Relaxed structures: Pa-3 PdSb2(100) on Fd-3m Si(111)

3 cells of PdSb2(100) on 10 of Si(111), with [010] along [1-21]; the film is strained by +2.4% and −1.5% in the plane and −0.2% along its normal. The learned potential PET-MAD placed the film on the substrate, for up to three pairs of terminations. DFT then relaxed up to 6 Å on each side of the interface, with the rest of the substrate held and the rest of the film rigid, and the same atoms of each slab alone.

The strained slab of Pa-3 PdSb2(100) alone (24 Pd and 48 Sb atoms), relaxed in r2SCAN+rVV10:
72
Lattice="0 6.6516 0 -19.2015 0 0 0 0 24" pbc="T T F"
Sb -17.997 3.289 6.567
Sb -11.597 3.289 6.567
Sb -5.196 3.289 6.567
Sb -14.796 4.574 6.567
Sb -8.396 4.574 6.567
Sb -1.995 4.574 6.567
Pd -15.767 2.296 7.503
Pd -9.366 2.296 7.503
Pd -2.966 2.296 7.503
Pd -18.967 5.567 7.502
Pd -12.566 5.567 7.503
Pd -6.166 5.567 7.503
Sb -13.349 1.401 7.859
Sb -6.949 1.401 7.859
Sb -0.548 1.401 7.859
Sb -16.55 6.463 7.857
Sb -10.149 6.462 7.857
Sb -3.749 6.462 7.857
Sb -17.211 3.2 9.594
Sb -10.811 3.2 9.594
Sb -4.41 3.2 9.594
Sb -14.011 4.663 9.594
Sb -7.61 4.663 9.594
Sb -1.21 4.663 9.594
Pd -13.144 2.232 10.398
Pd -6.743 2.232 10.398
Pd -0.343 2.232 10.398
Pd -16.345 5.631 10.396
Pd -9.944 5.631 10.396
Pd -3.544 5.631 10.396
Sb -15.59 1.426 11.154
Sb -9.189 1.426 11.154
Sb -2.789 1.426 11.154
Sb -18.791 6.437 11.153
Sb -12.39 6.437 11.153
Sb -5.99 6.437 11.153
Sb -18.784 3.132 12.812
Sb -12.383 3.132 12.812
Sb -5.983 3.132 12.812
Sb -15.588 4.729 12.807
Sb -9.187 4.729 12.807
Sb -2.787 4.729 12.807
Pd -16.342 2.303 13.598
Pd -9.942 2.303 13.598
Pd -3.541 2.303 13.598
Pd -13.143 5.558 13.594
Pd -6.743 5.558 13.594
Pd -0.342 5.558 13.594
Sb -14.011 1.308 14.436
Sb -7.611 1.308 14.436
Sb -1.21 1.308 14.436
Sb -17.212 6.551 14.439
Sb -10.812 6.551 14.439
Sb -4.411 6.551 14.439
Sb -16.428 3.175 16.138
Sb -10.027 3.175 16.138
Sb -3.627 3.175 16.138
Sb -13.232 4.68 16.132
Sb -6.832 4.68 16.132
Sb -0.431 4.68 16.132
Pd -18.829 2.203 16.45
Pd -12.428 2.203 16.45
Pd -6.028 2.203 16.45
Pd -15.63 5.652 16.451
Pd -9.229 5.652 16.451
Pd -2.829 5.652 16.451
Sb -14.685 1.281 17.46
Sb -8.284 1.281 17.46
Sb -1.884 1.281 17.46
Sb -17.888 6.569 17.453
Sb -11.488 6.569 17.453
Sb -5.087 6.569 17.453
